Tetragonal Cs5Sr2BiSb2 from first principles

Cs5Sr2BiSb2 was modelled from Cs5Sr2Sb3 (I4/mmm; itself a randomly generated crystal) by replacing 33.3% of the Sb by Bi in an ordered pattern.

PBE: plane-wave DFT (VASP), gave the structure
PET-OMat-S+D3(BJ): machine-learned potential, relaxed for itself

Computing times, on virtual CPUs of a shared server
Method | k-points | One run
PBE (VASP) | 4×4×4 | 3.8 min on 1 CPU
PET-OMat-S+D3(BJ) | n/a | under 1 s on 1 CPU
One run is the wall time to compute the 10-atom cell from scratch, at fixed geometry with those k-points, plus any analysis of its bands, orbitals and charges, which differs between methods.

Spin-orbit coupling is left out of the properties listed below, though the crystal holds Bi.

Property | PBE | PET-OMat-S+D3(BJ)
Band gap (eV) | 0.15 | n/a
Formation energy (eV/atom) | −0.558 | −0.560
Volume per atom (Å³) | 51.04 | 48.57
Bulk modulus (GPa) | n/a | 16

The PBE gap is so narrow that the bands may be crossed or inverted.

At 0 K, PBE finds no imaginary vibration at the zone centre. Its PBE energy of mixing from Cs5Sr2Sb3 and Cs5Sr2Bi3 in the I4/mmm structure is +6 meV/atom.

The crystal is tetragonal (I4mm). Its primitive cell in POSCAR format:
Cs5Sr2BiSb2
1.0
0 -6.0246 0
-6.0246 0 0
3.0123 -3.0123 -14.0618
Sr Bi Sb Cs
2 1 2 5
Direct
0.7485 0.7515 0.5029
0.2485 0.2515 0.5029
0.3093 0.6907 0.3814
0.0007 0.9993 0.9987
0.6907 0.3093 0.6186
0.5982 0.9018 0.8035
0.0982 0.4018 0.8035
0.5006 0.4994 0.9988
0.4026 0.0974 0.1948
0.9026 0.5974 0.1948